Relaxed point defects in Li2BeS2 (P-4m2)

Each is one defect in a periodic cell, named by the atoms that it adds and removes. Nearby atoms may have rearranged, and its site needn't be the most stable one. Unless it was free, the lattice is the bulk crystal's, which may come from another functional.

P in place of one S atom (Be16Li32PS31, charge +3), loosely relaxed in r2SCAN+rVV10:
80
Lattice="7.4165 7.4165 0 -7.4165 7.4165 0 0 0 10.5366" pbc="T T T"
S -3.679 3.718 0.005
S 3.678 3.733 0.019
S 0.006 4.031 0.028
S -3.727 7.387 0.01
S 3.55 7.354 0.079
Be 0.065 2.211 1.045
Be -0.008 9.224 1.137
Be -3.743 9.299 1.132
Be 3.738 9.276 1.121
Be -3.705 5.545 1.164
Be 3.646 5.506 1.181
Be 0.004 5.76 1.216
Be -0.017 12.388 1.397
S -1.768 1.825 2.155
S 1.819 1.874 2.242
S 1.778 12.974 2.25
S -1.889 5.607 2.333
S -1.886 9.278 2.293
S 1.88 9.284 2.298
S -1.801 12.966 2.259
S 1.844 5.591 2.381
Li -1.835 3.687 3.645
Li 1.824 3.707 3.734
Li -5.592 7.423 3.675
Li 5.633 7.421 3.663
Li 1.864 11.109 3.749
Li -0.002 1.848 3.813
Li -1.876 7.452 3.761
Li 1.877 7.452 3.771
Li -3.743 9.279 3.841
Li -0.007 9.269 3.844
Li 3.758 9.259 3.807
Li -1.873 11.109 3.754
Li -3.711 5.56 3.884
Li -0.023 5.587 3.909
Li 3.713 5.554 3.888
Li -0.006 12.974 3.931
S -3.658 3.678 5.265
S -0.043 3.703 5.272
S 3.658 3.691 5.293
S -7.38 7.414 5.27
S -3.77 7.425 5.273
S 3.811 7.419 5.267
S 0.001 7.45 5.282
S -0.007 11.098 5.279
Li 1.78 3.876 6.637
Li -1.888 7.481 6.627
Li 1.9 7.453 6.608
Li -1.883 11.041 6.644
Li 1.881 11.024 6.615
Li 0.006 1.852 6.669
Li -1.837 3.865 6.663
Li -3.726 5.556 6.746
Li -5.586 7.345 6.698
Li 5.66 7.257 6.655
Li 3.792 9.242 6.71
Li 3.73 5.547 6.771
Li -0.008 5.654 6.797
Li -3.778 9.258 6.772
Li 0.01 12.902 6.777
Li 0.017 9.254 6.881
S -1.888 5.644 8.212
S 1.869 5.673 8.193
S 1.998 9.245 8.227
S -1.938 9.259 8.235
S 1.852 12.839 8.202
S -1.841 12.855 8.269
S 1.724 2.073 8.387
S 5.945 8.794 8.608
Be 4.966 7.069 9.249
Be 1.773 7.443 9.412
Be -1.875 7.475 9.407
Be -1.914 11.033 9.434
Be 1.908 11.027 9.398
Be 1.862 4.019 9.463
Be -5.427 6.934 9.491
P 0.407 1.041 9.668
Be -1.854 4.218 9.67
S -0.043 7.471 10.525
S 0.01 10.991 10.484

P in place of one S atom (Be16Li32PS31, charge +2, atomic moments summing to 0.5 μB), loosely relaxed in r2SCAN+rVV10:
80
Lattice="7.4165 7.4165 0 -7.4165 7.4165 0 0 0 10.5366" pbc="T T T"
S 3.687 3.729 0.001
S -0.03 3.935 0
S 3.619 7.418 0.034
S 3.716 11.109 0.011
S -3.561 7.358 0.051
Be 0.061 2.167 1.077
Be 3.68 5.54 1.127
Be -0.007 9.21 1.135
Be -3.695 9.289 1.14
Be 3.717 9.283 1.126
Be -3.619 5.499 1.152
Be -0.008 5.678 1.17
Be -0.006 12.405 1.4
S -1.782 1.83 2.202
S 1.791 12.996 2.234
S 1.864 1.874 2.27
S 1.863 5.579 2.327
S -1.865 9.283 2.319
S 1.852 9.285 2.304
S -1.794 12.976 2.262
S -1.855 5.571 2.358
Li -1.842 3.677 3.692
Li 1.845 3.716 3.739
Li -5.583 7.432 3.707
Li 1.855 7.434 3.739
Li 5.611 7.427 3.693
Li 1.847 11.131 3.728
Li 0.008 1.855 3.83
Li -1.873 7.436 3.766
Li 3.728 9.263 3.809
Li -1.865 11.128 3.766
Li 3.703 5.549 3.869
Li -3.714 5.574 3.875
Li -0.006 5.573 3.889
Li -3.718 9.282 3.881
Li -0.004 9.28 3.871
Li -0.002 13.009 3.935
S 3.744 7.414 5.229
S 3.708 11.11 5.22
S -0.017 3.706 5.264
S 3.676 3.704 5.318
S -7.385 7.441 5.292
S -3.774 7.429 5.294
S -0.016 7.435 5.271
S -0.018 11.135 5.284
Li -1.879 3.74 6.644
Li 1.862 7.429 6.618
Li 5.587 7.419 6.611
Li 1.862 11.041 6.623
Li 1.793 3.855 6.65
Li -3.705 5.533 6.74
Li -1.893 7.438 6.654
Li 3.707 9.262 6.725
Li -1.872 11.115 6.692
Li -0.053 1.885 6.751
Li -0.029 5.605 6.791
Li 3.741 5.592 6.799
Li -5.593 7.372 6.763
Li -3.777 9.262 6.828
Li -0.034 9.262 6.824
Li 0.002 12.968 6.81
S -1.877 5.577 8.198
S 1.863 5.627 8.207
S 1.866 9.231 8.205
S -1.925 9.279 8.24
S 5.511 9.271 8.238
S 1.89 12.818 8.215
S 5.594 5.632 8.296
S 1.647 1.946 8.438
Be 5.079 7.449 9.164
Be -1.884 3.797 9.415
Be -1.796 7.398 9.393
Be 1.803 7.439 9.399
Be 1.899 10.997 9.396
Be -1.902 11.104 9.433
Be 1.819 3.935 9.468
Be -5.233 6.845 9.585
P 0.644 0.801 9.927
S -0.002 7.437 10.533
S -0.002 11.001 10.494
